Hexagonal ScZn2Te3H from first principles

ScZn2Te3H was derived from ScZn2Te3F (P-6m2; itself a randomly generated crystal) by replacing F by H.

Structure relaxed by PBEsol in a DFT program. Relaxed separately: the machine-learned potential PET-MAD-S 1.6 and r2SCAN.

Computing times, on virtual CPUs of a shared Intel Xeon (Granite Rapids) server
Method | k-points | One run
PBEsol | 11×11×4 | 2 min on 1 CPU
r2SCAN | 11×11×4 | 2.2 min on 1 CPU
HSE06 | 6×6×2 | 3.7 min on 1 CPU
PET-MAD-S 1.6 | n/a | under 1 s on 1 CPU
One run is the wall time to compute the 7-atom cell from scratch, at fixed geometry with those k-points, plus any analysis of its bands, orbitals and charges, which differs between methods.

The density of states is a broadened average over interpolated bands, and can be 20% or more from the value at the Fermi level itself.

Hexagonal, P-6m2 (No. 187), with a = 3.878 Å, c = 10.687 Å
H 1b (0, 0, 1/2)
Sc 1f (2/3, 1/3, 1/2)
Zn 2g (0, 0, 0.1576)
Te 2h (1/3, 2/3, 0.3138), 1e (2/3, 1/3, 0)

At 0 K, PET-MAD-S 1.6 finds no imaginary vibration in a supercell of 28 atoms.

Method | Formation energy (eV/atom) | Volume per atom (Å³) | Bulk modulus (GPa) | Density of states at E_F (states/eV per atom)
PBEsol | −0.476 | 19.88 | n/a | 0.15
PET-MAD-S 1.6 | −0.551 | 20.82 | 63 | n/a
r2SCAN | −0.539 | 20.68 | n/a | 0.10

It has no band gap in PBEsol.